Relaxed point defects in MgGeO3 (Cmcm)

Each is one defect in a periodic cell, named by the atoms that it adds and removes. Nearby atoms may have rearranged, and its site needn't be the most stable one. Unless it was free, the lattice is the bulk crystal's, which may come from another functional.

One interstitial S atom (Ge24Mg24O72S), loosely relaxed in r2SCAN:
121
Lattice="8.4284 0 -6.9308 8.4284 0 6.9308 0 -9.3411 -6.9308" pbc="T T T"
Ge 8.47 -9.318 -13.806
O 9.818 -8.083 -10.764
O 7.003 -8.099 -10.742
Ge 8.412 -9.314 -10.363
Ge 11.23 -9.297 -10.345
O 8.4 -5.888 -9.976
O 11.325 -8.411 -8.655
Mg 4.203 -7.087 -8.662
Mg 7.01 -7.084 -8.698
O 9.813 -3.878 -8.658
O 2.795 -8.539 -8.616
O 5.599 -8.539 -8.603
O 8.42 -8.54 -8.619
Mg 9.841 -7.095 -8.601
Mg 8.392 -2.431 -8.608
O 5.585 -5.905 -7.376
O 8.407 -5.911 -7.368
O 11.2 -5.895 -7.36
Ge 6.993 -4.694 -6.951
Ge 2.795 -9.318 -6.884
Ge 8.303 -9.273 -6.862
Ge 14.176 -9.254 -6.854
Ge 11.444 -9.21 -6.91
Ge 9.797 -4.674 -6.942
Ge 12.597 -4.685 -6.946
Ge 5.54 -9.296 -6.849
O 9.87 -8.173 -6.511
O 1.416 -8.089 -6.454
O 4.178 -8.071 -6.457
O 5.609 -3.444 -6.541
O 8.4 -3.447 -6.53
O 11.198 -3.443 -6.515
O 15.525 -8.061 -6.436
O 6.981 -8.048 -6.433
O 12.734 -8.012 -6.402
Mg 7.011 -2.232 -5.271
Mg 2.785 -6.894 -5.165
Mg 11.217 -6.92 -5.166
O 6.992 -5.464 -5.221
O 9.802 -5.491 -5.219
O 12.616 -5.465 -5.211
O 15.387 -5.501 -5.181
O 4.194 -5.447 -5.205
Mg 9.827 -2.21 -5.246
O 8.416 -0.76 -5.157
O 11.233 -0.754 -5.151
Mg 5.579 -6.908 -5.114
Mg 8.383 -6.93 -5.125
O 5.661 -0.743 -5.106
Mg 14.01 -6.933 -5.043
O 8.41 -3.479 -3.963
O 4.221 -8.085 -3.855
O 11.214 -3.469 -3.938
O 2.761 -3.407 -3.88
O 5.601 -3.423 -3.939
O 14.031 -3.44 -3.929
O 6.995 -8.074 -3.806
O 9.821 -8.097 -3.847
O 12.64 -8.098 -3.816
Ge 1.381 -4.676 -3.451
Ge 6.963 -4.678 -3.506
Ge 9.812 -4.749 -3.505
Ge 12.651 -4.687 -3.497
Ge 4.181 -4.603 -3.498
Ge 15.435 -4.648 -3.476
Ge 5.599 -9.334 -3.385
Ge 8.389 -9.304 -3.373
Ge 11.237 -9.308 -3.422
Ge 5.607 -0.024 -3.384
O 2.802 -5.864 -3.056
O 5.575 -5.88 -3.081
O 8.38 -5.917 -3.082
O 11.238 -5.922 -3.076
O 14.032 -5.905 -3.051
O 9.795 -1.229 -3.112
O 4.185 -1.212 -2.978
O 7.031 -1.223 -2.966
O 12.602 -1.204 -2.969
Mg 8.36 -2.552 -2.222
Mg 11.262 -2.556 -2.15
Mg 7.054 -7.064 -1.764
Mg 4.268 -7.006 -1.843
O 9.813 -3.956 -1.794
O 6.988 -3.905 -1.767
O 12.645 -3.898 -1.77
O 5.651 -8.492 -1.676
O 8.444 -8.528 -1.672
O 4.19 -3.867 -1.746
O 15.416 -3.884 -1.738
Mg 2.796 -2.407 -1.696
Mg 9.843 -7.072 -1.646
Mg 14.026 -2.386 -1.58
Mg 5.611 -2.416 -1.543
O 10.714 -1.231 -0.884
O 5.58 -5.9 -0.474
O 8.413 -5.924 -0.446
O 11.199 -5.916 -0.439
O 1.411 -1.223 -0.365
O 4.153 -1.218 -0.353
S 9.366 -1.775 -0.274
O 6.814 -1.191 -0.295
O 15.535 -1.206 -0.348
O 12.915 -1.129 -0.306
Ge 6.958 -4.732 -0.006
Ge 9.789 -4.666 0.02
Ge 12.609 -4.694 -0.02
O 5.547 -3.461 0.4
O 11.25 -3.513 0.433
O 8.258 -3.6 0.546
Mg 12.652 -2.189 1.58
O 9.804 -5.46 1.746
Mg 4.197 -2.232 1.679
Mg 6.972 -2.227 1.729
O 11.244 -0.745 1.741
Mg 8.398 -6.898 1.777
O 5.566 -0.754 1.827
O 8.334 -0.722 1.883
Mg 9.821 -2.15 2.131
O 8.417 -3.412 3.086
O 6.983 -1.213 4.004
O 9.83 -1.204 3.956

One interstitial S atom (Ge24Mg24O72S, charge +2), loosely relaxed in r2SCAN:
121
Lattice="8.4284 0 -6.9308 8.4284 0 6.9308 0 -9.3411 -6.9308" pbc="T T T"
Mg 8.407 -6.91 -12.027
O 9.887 -8.159 -10.766
O 7.036 -8.116 -10.765
Ge 11.239 -9.314 -10.172
O 8.427 -5.919 -9.99
O 7.031 -3.907 -8.674
O 8.461 -8.576 -8.63
O 14.016 -8.576 -8.631
O 5.599 -8.532 -8.623
O 11.238 -8.526 -8.558
Mg 7.054 -7.113 -8.621
Mg 8.405 -2.436 -8.607
Mg 9.824 -7.075 -8.533
Mg 12.653 -7.075 -8.532
O 5.65 -5.923 -7.395
O 8.445 -5.923 -7.366
O 11.239 -5.935 -7.352
Ge 2.81 -8.355 -7.127
Ge 5.717 -9.317 -6.864
Ge 16.759 -9.313 -6.864
Ge 4.225 -4.772 -6.947
Ge 7.023 -4.7 -6.938
Ge 9.832 -4.663 -6.944
O 7.086 -8.104 -6.467
O 9.852 -8.13 -6.483
O 12.624 -8.13 -6.483
O 15.39 -8.102 -6.467
O 5.589 -3.478 -6.533
O 8.394 -3.482 -6.503
O 11.239 -3.549 -6.463
O 1.26 -8.029 -6.367
O 4.362 -8.03 -6.367
Mg 11.239 -6.866 -5.305
Mg 8.425 -6.915 -5.204
Mg 14.052 -6.915 -5.205
O 1.411 -5.493 -5.19
O 4.212 -5.493 -5.19
O 7.015 -5.459 -5.205
O 9.816 -5.451 -5.217
O 12.662 -5.45 -5.216
Mg 6.992 -2.253 -5.238
O 5.582 -0.812 -5.154
Mg 5.643 -6.911 -5.1
O 8.384 -0.77 -5.119
Mg 9.726 -2.305 -5.037
Mg 12.754 -2.307 -5.042
Mg 2.811 -6.862 -4.762
O 2.811 -3.468 -3.96
O 9.795 -8.108 -3.927
O 12.682 -8.108 -3.927
O 5.614 -3.438 -3.909
O 8.425 -3.42 -3.884
O 11.239 -3.416 -3.876
O 14.053 -3.421 -3.884
O 4.163 -8.16 -3.836
O 7.014 -8.117 -3.835
Ge 11.238 -9.311 -3.543
Ge 1.373 -4.682 -3.474
Ge 4.249 -4.682 -3.474
Ge 7.022 -4.66 -3.478
Ge 15.457 -4.66 -3.477
Ge 9.838 -4.643 -3.51
Ge 12.641 -4.643 -3.51
Ge 5.627 -0.022 -3.43
Ge 8.41 -0.018 -3.413
O 5.623 -5.919 -3.059
O 8.419 -5.884 -3.102
O 11.239 -5.874 -3.119
O 14.059 -5.884 -3.102
O 9.885 -1.242 -3.072
O 12.593 -1.242 -3.073
O 2.811 -5.882 -3.015
O 4.166 -1.163 -2.968
O 7.004 -1.24 -2.965
Mg 2.81 -2.537 -2.219
Mg 9.722 -6.98 -2.114
Mg 12.757 -6.98 -2.112
O 11.239 -8.203 -1.931
O 1.404 -3.884 -1.759
O 4.216 -3.884 -1.759
O 8.45 -8.53 -1.692
Mg 6.995 -7.113 -1.691
O 7.017 -3.907 -1.743
O 9.831 -3.949 -1.747
O 12.646 -3.949 -1.746
Mg 11.239 -2.515 -1.679
Mg 5.643 -2.436 -1.678
Mg 8.425 -2.476 -1.632
Mg 14.051 -2.476 -1.633
O 8.4 -5.922 -0.465
O 11.239 -6.045 -0.442
O 5.603 -5.923 -0.435
O 9.859 -1.265 -0.413
O 12.617 -1.264 -0.414
O 7.11 -1.235 -0.356
O 15.368 -1.233 -0.355
O 1.066 -1.319 -0.327
O 4.554 -1.321 -0.328
S 2.808 -1.204 -0.253
Ge 9.826 -4.772 -0.017
Ge 4.217 -4.663 -0.014
Ge 7.026 -4.701 -0.007
Ge 8.471 -0.017 0.043
Ge 11.238 -0.031 0.048
Ge 14.005 -0.016 0.042
O 5.656 -3.483 0.427
O 8.461 -3.479 0.398
O 11.239 -3.544 0.368
O 2.811 -1.188 1.352
Mg 9.824 -2.315 1.616
Mg 12.655 -2.314 1.62
O 7.036 -5.459 1.726
Mg 7.06 -2.253 1.693
O 11.239 -0.843 1.737
O 5.666 -0.771 1.811
O 8.468 -0.812 1.778
O 8.435 -3.439 3.023
Ge 5.64 -0.019 3.517
Ge 8.422 -0.021 3.502
O 7.046 -1.24 3.967
O 9.883 -1.162 3.964

One interstitial S atom (Ge24Mg24O72S, charge +4), loosely relaxed in r2SCAN:
121
Lattice="8.4284 0 -6.9308 8.4284 0 6.9308 0 -9.3411 -6.9308" pbc="T T T"
O 6.996 -8.154 -10.87
O 9.861 -8.155 -10.869
O 8.428 -5.919 -10.014
Mg 6.906 -7.075 -9.163
Mg 9.951 -7.075 -9.163
O 8.428 -8.297 -8.781
O 2.789 -8.573 -8.652
O 14.068 -8.573 -8.652
O 5.648 -8.572 -8.637
O 11.208 -8.573 -8.637
Mg 4.189 -7.091 -8.606
Mg 12.667 -7.091 -8.607
O 7.027 -3.974 -8.638
O 9.829 -3.974 -8.638
Mg 8.428 -2.539 -8.54
O 8.429 -6.056 -7.354
O 5.565 -5.896 -7.353
O 11.292 -5.896 -7.354
Ge 8.429 -7.88 -7.069
Ge 5.504 -9.247 -6.885
Ge 11.352 -9.247 -6.885
Ge 6.966 -4.741 -6.901
Ge 9.891 -4.741 -6.902
Ge 8.429 -0.034 -6.881
O 1.393 -8.131 -6.493
O 4.123 -8.093 -6.5
O 12.735 -8.093 -6.5
O 15.465 -8.131 -6.493
O 8.429 -3.566 -6.54
O 5.625 -3.441 -6.509
O 11.233 -3.441 -6.509
O 6.797 -7.97 -6.356
O 10.061 -7.97 -6.356
Mg 2.809 -6.895 -5.278
Mg 14.048 -6.895 -5.279
Mg 7.001 -2.312 -5.263
Mg 9.857 -2.312 -5.264
O 7.047 -5.479 -5.155
O 9.811 -5.479 -5.155
O 1.417 -5.436 -5.184
O 4.206 -5.426 -5.189
O 12.652 -5.426 -5.189
O 15.441 -5.436 -5.184
O 8.429 -0.862 -5.201
O 5.621 -0.82 -5.208
O 11.236 -0.82 -5.208
Mg 5.587 -6.857 -5.072
Mg 11.27 -6.857 -5.072
Mg 8.428 -6.831 -4.573
O 4.239 -8.133 -3.878
O 12.618 -8.133 -3.878
O 5.619 -3.425 -3.873
O 8.429 -3.443 -3.893
O 11.238 -3.425 -3.873
O 7.091 -8.176 -3.834
O 9.765 -8.177 -3.835
O 2.804 -3.438 -3.837
O 14.053 -3.438 -3.837
Ge 8.428 -0.018 -3.551
Ge 1.405 -4.678 -3.46
Ge 4.219 -4.668 -3.462
Ge 12.639 -4.668 -3.462
Ge 15.452 -4.678 -3.46
Ge 5.587 -0.038 -3.492
Ge 11.271 -0.038 -3.492
Ge 6.996 -4.649 -3.428
Ge 9.861 -4.649 -3.428
O 2.833 -5.91 -3.077
O 14.024 -5.91 -3.077
O 4.194 -1.246 -3.056
O 12.663 -1.247 -3.056
O 5.621 -5.91 -3.041
O 11.236 -5.91 -3.041
O 7.037 -1.195 -2.996
O 9.819 -1.195 -2.996
O 8.428 -5.844 -2.925
Mg 8.428 -2.489 -2.063
Mg 5.564 -2.451 -1.817
Mg 11.293 -2.451 -1.818
O 4.214 -3.902 -1.73
O 7.015 -3.854 -1.72
O 9.841 -3.854 -1.72
O 12.643 -3.901 -1.73
Mg 2.789 -2.481 -1.694
Mg 14.068 -2.481 -1.693
O 8.428 -8.526 -1.622
Mg 7.011 -7.065 -1.558
Mg 9.846 -7.065 -1.557
O 5.651 -5.887 -0.402
O 8.429 -5.894 -0.37
O 11.205 -5.887 -0.402
O 1.39 -1.27 -0.42
O 7.199 -1.343 -0.417
O 9.658 -1.343 -0.417
O 15.468 -1.27 -0.42
O 4.25 -1.223 -0.42
O 12.608 -1.223 -0.42
Ge 4.235 -4.663 0.006
Ge 12.622 -4.663 0.006
Ge 7.033 -4.62 0.021
Ge 9.824 -4.62 0.021
Ge 2.77 -0.028 -0.003
Ge 14.088 -0.028 -0.003
S 8.429 -0.756 0.194
O 5.618 -3.417 0.443
O 11.239 -3.416 0.443
O 8.428 -3.467 0.496
Mg 8.429 -6.86 1.597
Mg 4.22 -2.252 1.663
Mg 12.638 -2.252 1.663
O 8.429 -1.085 1.654
O 5.678 -0.789 1.702
O 11.18 -0.79 1.701
Mg 6.939 -2.4 1.973
Mg 9.918 -2.4 1.973
O 8.429 -3.444 3.109
Ge 5.627 -0.011 3.482
Ge 11.23 -0.011 3.482
Ge 8.429 -0.006 3.709
O 7.046 -1.255 3.878
O 9.811 -1.255 3.879

One interstitial S atom (Ge24Mg24O72S, charge -1, atomic moments summing to 0.8 μB), loosely relaxed in r2SCAN:
121
Lattice="8.4284 0 -6.9308 8.4284 0 6.9308 0 -9.3411 -6.9308" pbc="T T T"
O 6.993 -8.068 -10.807
O 9.832 -8.079 -10.813
Ge 8.389 -9.275 -10.373
Ge 11.28 -9.275 -10.378
O 8.462 -5.916 -9.991
O 2.818 -8.544 -8.657
O 5.631 -8.518 -8.675
O 8.429 -8.548 -8.668
O 11.248 -8.542 -8.667
Mg 4.217 -7.073 -8.705
Mg 7.023 -7.071 -8.696
Mg 9.837 -7.11 -8.707
Mg 12.649 -7.072 -8.616
O 9.853 -3.927 -8.573
Mg 8.432 -2.51 -8.442
O 8.316 -5.96 -7.44
O 5.569 -5.926 -7.35
O 11.288 -5.905 -7.316
Ge 2.85 -9.285 -6.943
Ge 5.656 -9.3 -6.945
Ge 9.7 -4.895 -6.867
Ge 6.93 -4.69 -6.926
O 9.845 -8.218 -6.55
O 1.407 -8.084 -6.508
O 4.239 -8.056 -6.505
O 7.061 -8.143 -6.521
O 12.629 -8.14 -6.508
O 15.426 -8.072 -6.515
O 5.543 -3.452 -6.488
O 8.195 -3.44 -6.535
Mg 8.219 -7.168 -5.19
Mg 11.266 -6.995 -5.203
Mg 2.782 -6.909 -5.2
Mg 5.512 -6.911 -5.202
Mg 14.098 -6.931 -5.194
O 9.623 -5.983 -5.214
O 4.16 -5.456 -5.196
O 6.949 -5.523 -5.201
O 12.717 -5.481 -5.198
O 1.425 -5.442 -5.202
S 10.608 -3.786 -5.239
Mg 6.994 -2.31 -5.213
Mg 9.723 -1.776 -5.168
O 5.607 -0.799 -5.197
O 8.27 -0.634 -5.195
O 7.063 -8.14 -3.867
O 12.628 -8.139 -3.886
O 4.241 -8.049 -3.887
O 5.541 -3.451 -3.902
O 2.8 -3.442 -3.864
O 8.197 -3.419 -3.878
O 14.201 -3.445 -3.896
O 9.84 -8.216 -3.846
O 11.766 -3.161 -3.782
Ge 9.709 -4.885 -3.557
Ge 4.188 -4.676 -3.461
Ge 6.939 -4.684 -3.481
Ge 12.728 -4.672 -3.456
Ge 15.513 -4.671 -3.477
Ge 5.604 -0.007 -3.462
Ge 5.66 -9.293 -3.448
Ge 1.42 -4.665 -3.436
O 11.279 -5.91 -3.09
O 9.824 -1.201 -3.14
O 8.323 -5.954 -2.977
O 2.796 -5.907 -3.019
O 5.572 -5.918 -3.044
O 14.089 -5.914 -3.045
O 4.219 -1.245 -3.029
O 7.012 -1.195 -3.028
O 12.71 -1.112 -3.009
Mg 8.436 -2.509 -1.951
O 9.85 -3.931 -1.826
Mg 11.26 -2.488 -1.772
Mg 14.074 -2.432 -1.821
O 8.432 -8.551 -1.724
O 5.634 -8.516 -1.717
Mg 7.027 -7.072 -1.712
Mg 9.839 -7.107 -1.71
O 4.254 -3.907 -1.747
O 7.016 -3.923 -1.731
O 12.692 -3.918 -1.704
O 15.438 -3.921 -1.746
Mg 2.83 -2.471 -1.698
Mg 5.649 -2.434 -1.646
O 9.86 -1.287 -0.503
O 4.274 -1.12 -0.461
O 5.665 -5.921 -0.426
O 8.465 -5.923 -0.416
O 11.228 -5.911 -0.448
O 7.036 -1.233 -0.439
O 12.651 -1.244 -0.439
O 15.445 -1.199 -0.428
O 1.399 -1.211 -0.313
Ge 8.396 -9.278 -0.017
Ge 4.315 -4.677 -0.005
Ge 7.093 -4.678 -0.001
Ge 9.851 -4.669 -0.04
Ge 12.616 -4.677 0.004
Ge 8.462 -0.086 -0.036
Ge 11.241 -0.061 -0.012
Ge 14.036 -0.005 0
O 5.784 -3.454 0.415
O 8.49 -3.455 0.407
O 11.227 -3.443 0.398
O 3.364 -3.162 0.381
Mg 8.465 -6.894 1.732
O 7.072 -5.478 1.729
Mg 7.051 -2.284 1.715
Mg 9.846 -2.326 1.725
Mg 12.653 -2.285 1.74
O 11.235 -0.852 1.734
O 8.462 -0.846 1.734
O 2.884 -0.655 1.739
O 5.689 -0.731 1.734
Mg 4.326 -2.117 1.786
O 8.489 -3.452 3.051
Ge 8.462 -0.091 3.506
Ge 11.24 -0.057 3.477
O 7.034 -1.23 3.912
O 9.861 -1.285 3.974

One interstitial S atom (Ge24Mg24O72S, charge +1, atomic moments summing to 0.8 μB), loosely relaxed in r2SCAN:
121
Lattice="8.4284 0 -6.9308 8.4284 0 6.9308 0 -9.3411 -6.9308" pbc="T T T"
Ge 8.453 -9.311 -13.8
O 7.001 -8.093 -10.742
O 9.809 -8.088 -10.749
Ge 8.401 -9.309 -10.36
Ge 11.222 -9.309 -10.359
O 8.406 -5.891 -9.983
Mg 4.198 -7.081 -8.655
Mg 7 -7.078 -8.719
O 9.83 -3.888 -8.66
O 8.404 -8.551 -8.593
O 2.789 -8.539 -8.615
O 5.592 -8.539 -8.603
O 11.284 -8.482 -8.633
O 14.061 -8.503 -8.602
Mg 9.828 -7.11 -8.605
Mg 8.408 -2.44 -8.591
O 5.589 -5.897 -7.383
O 8.419 -5.919 -7.372
O 11.224 -5.908 -7.365
Ge 7.008 -4.703 -6.954
Ge 2.781 -9.312 -6.887
Ge 5.523 -9.289 -6.85
Ge 11.421 -9.25 -6.895
Ge 14.146 -9.265 -6.854
Ge 9.817 -4.689 -6.949
Ge 12.622 -4.683 -6.949
Ge 8.269 -9.202 -6.797
O 8.415 -3.452 -6.55
O 9.853 -8.197 -6.498
O 4.164 -8.069 -6.454
O 5.618 -3.441 -6.535
O 11.216 -3.447 -6.523
O 1.402 -8.083 -6.449
O 15.501 -8.056 -6.435
O 6.943 -8.016 -6.407
O 12.706 -8.024 -6.413
Mg 6.998 -2.237 -5.31
Mg 9.821 -2.217 -5.292
Mg 2.798 -6.896 -5.153
Mg 11.246 -6.92 -5.158
O 1.392 -5.458 -5.185
O 6.994 -5.469 -5.221
O 9.823 -5.502 -5.225
O 12.638 -5.456 -5.216
O 4.201 -5.441 -5.203
O 15.434 -5.443 -5.199
O 8.405 -0.764 -5.155
O 11.223 -0.757 -5.158
Mg 5.58 -6.908 -5.123
Mg 8.39 -6.903 -5.06
Mg 14.044 -6.906 -5.1
O 5.646 -0.746 -5.115
O 8.418 -3.511 -4.017
O 11.225 -3.472 -3.945
O 2.776 -3.412 -3.869
O 5.613 -3.43 -3.926
O 14.037 -3.43 -3.92
O 4.204 -8.085 -3.838
O 6.998 -8.081 -3.798
O 9.815 -8.097 -3.839
O 12.628 -8.102 -3.829
Ge 9.833 -4.751 -3.517
Ge 6.966 -4.694 -3.512
Ge 12.666 -4.686 -3.499
Ge 4.191 -4.618 -3.484
Ge 15.446 -4.641 -3.468
Ge 5.59 -9.327 -3.381
Ge 8.39 -9.304 -3.36
Ge 11.229 -9.313 -3.418
Ge 1.393 -4.686 -3.445
Ge 5.596 -0.013 -3.396
O 2.81 -5.879 -3.052
O 5.584 -5.89 -3.068
O 8.394 -5.916 -3.076
O 11.251 -5.922 -3.078
O 14.05 -5.904 -3.07
O 9.792 -1.232 -3.106
O 4.179 -1.214 -2.991
O 7.015 -1.217 -2.968
O 12.597 -1.208 -2.972
Mg 8.354 -2.569 -2.365
Mg 11.28 -2.56 -2.164
Mg 4.232 -7.034 -1.814
O 7.019 -3.885 -1.765
O 9.821 -3.941 -1.801
O 12.652 -3.9 -1.765
O 8.431 -8.523 -1.663
Mg 7.028 -7.061 -1.732
Mg 9.836 -7.075 -1.668
O 4.214 -3.868 -1.74
O 15.424 -3.885 -1.736
Mg 2.811 -2.416 -1.692
Mg 5.628 -2.401 -1.561
Mg 14.033 -2.393 -1.582
O 10.627 -1.336 -0.816
O 5.616 -5.889 -0.458
O 8.425 -5.877 -0.435
O 11.22 -5.914 -0.445
S 9.197 -1.768 -0.422
O 1.398 -1.219 -0.364
O 4.156 -1.213 -0.357
O 15.513 -1.202 -0.352
O 6.836 -1.169 -0.271
O 12.863 -1.143 -0.31
Ge 6.989 -4.682 -0.015
Ge 9.844 -4.686 0.011
Ge 12.626 -4.68 -0.013
O 11.239 -3.497 0.445
O 5.589 -3.44 0.397
O 8.378 -3.513 0.56
Mg 12.643 -2.204 1.636
Mg 4.189 -2.231 1.668
O 11.209 -0.773 1.738
Mg 8.414 -6.889 1.775
Mg 6.952 -2.191 1.834
O 5.551 -0.739 1.827
O 8.362 -0.722 1.871
Mg 9.813 -2.185 2.147
O 8.423 -3.408 3.097
O 6.982 -1.216 3.984
O 9.823 -1.206 3.961

One interstitial S atom (Ge24Mg24O72S, charge +3, atomic moments summing to 0.8 μB), loosely relaxed in r2SCAN:
121
Lattice="8.4284 0 -6.9308 8.4284 0 6.9308 0 -9.3411 -6.9308" pbc="T T T"
Mg 8.397 -6.904 -12.011
O 7.038 -8.128 -10.77
O 9.89 -8.168 -10.748
Ge 11.239 -9.329 -10.158
O 8.428 -5.919 -9.992
O 7.028 -3.911 -8.68
O 5.589 -8.554 -8.625
O 8.455 -8.585 -8.631
O 14.021 -8.585 -8.631
Mg 7.05 -7.12 -8.618
Mg 8.394 -2.439 -8.641
O 11.238 -8.53 -8.549
Mg 9.819 -7.077 -8.519
Mg 12.658 -7.077 -8.518
O 5.659 -5.928 -7.401
O 8.455 -5.911 -7.364
O 11.239 -5.9 -7.339
Ge 2.811 -8.066 -7.114
Ge 5.708 -9.302 -6.87
Ge 16.769 -9.299 -6.87
Ge 4.253 -4.781 -6.939
Ge 7.03 -4.697 -6.945
Ge 9.835 -4.633 -6.949
O 7.092 -8.109 -6.474
O 9.85 -8.133 -6.486
O 12.627 -8.133 -6.486
O 15.385 -8.108 -6.474
O 5.594 -3.476 -6.54
O 8.396 -3.462 -6.512
O 11.239 -3.456 -6.513
O 1.224 -8.021 -6.34
O 4.397 -8.023 -6.34
Mg 11.239 -6.857 -5.335
Mg 8.432 -6.906 -5.242
Mg 14.046 -6.906 -5.242
O 1.419 -5.505 -5.188
O 4.203 -5.504 -5.188
O 7.019 -5.453 -5.211
O 9.825 -5.428 -5.225
O 12.653 -5.429 -5.225
Mg 7.005 -2.262 -5.247
O 5.593 -0.825 -5.169
Mg 5.652 -6.905 -5.082
O 8.412 -0.779 -5.146
Mg 9.735 -2.324 -4.992
Mg 12.743 -2.325 -4.993
Mg 2.811 -6.862 -4.664
O 2.811 -3.466 -3.953
O 9.794 -8.135 -3.94
O 12.683 -8.135 -3.939
O 5.616 -3.438 -3.913
O 8.428 -3.427 -3.877
O 11.239 -3.423 -3.879
O 14.05 -3.427 -3.877
O 4.16 -8.169 -3.818
O 7.011 -8.128 -3.84
Ge 11.239 -9.333 -3.55
Ge 1.371 -4.674 -3.471
Ge 4.251 -4.674 -3.47
Ge 7.018 -4.665 -3.483
Ge 9.838 -4.653 -3.509
Ge 12.64 -4.653 -3.509
Ge 15.459 -4.665 -3.483
Ge 5.637 -0.038 -3.449
Ge 8.415 -0.022 -3.419
O 5.621 -5.92 -3.062
O 8.417 -5.893 -3.119
O 11.239 -5.892 -3.127
O 14.06 -5.894 -3.119
O 9.877 -1.253 -3.061
O 12.601 -1.253 -3.061
O 2.811 -5.863 -2.983
O 7.016 -1.251 -2.988
O 4.172 -1.177 -2.962
Mg 9.713 -7.022 -2.197
Mg 12.765 -7.022 -2.196
Mg 2.81 -2.528 -2.188
O 11.238 -8.238 -1.924
O 1.399 -3.868 -1.76
O 4.222 -3.868 -1.76
O 8.459 -8.553 -1.694
Mg 6.998 -7.12 -1.688
O 9.839 -3.976 -1.743
O 12.638 -3.976 -1.743
O 7.02 -3.912 -1.749
Mg 8.435 -2.489 -1.652
Mg 11.238 -2.532 -1.651
Mg 14.041 -2.488 -1.653
Mg 5.656 -2.44 -1.712
O 8.391 -5.927 -0.471
O 11.239 -6.118 -0.442
O 5.594 -5.912 -0.432
O 9.854 -1.276 -0.41
O 12.623 -1.276 -0.41
O 7.057 -1.236 -0.371
O 15.42 -1.235 -0.37
O 1.191 -1.33 -0.313
O 4.429 -1.332 -0.314
S 2.81 -0.997 -0.067
Ge 9.797 -4.782 -0.008
Ge 7.02 -4.698 -0.014
Ge 4.215 -4.633 -0.017
Ge 8.464 -0.026 0.033
Ge 14.013 -0.026 0.033
Ge 11.238 -0.037 0.053
O 11.239 -3.592 0.356
O 5.654 -3.462 0.418
O 8.456 -3.477 0.391
O 2.811 -1.115 1.473
Mg 9.817 -2.324 1.618
Mg 12.661 -2.324 1.618
O 7.031 -5.453 1.72
Mg 7.045 -2.263 1.684
O 11.239 -0.862 1.735
O 5.638 -0.781 1.785
O 8.457 -0.825 1.762
O 8.434 -3.438 3.019
Ge 5.634 -0.023 3.511
Ge 8.413 -0.037 3.482
O 7.035 -1.251 3.943
O 9.878 -1.177 3.97
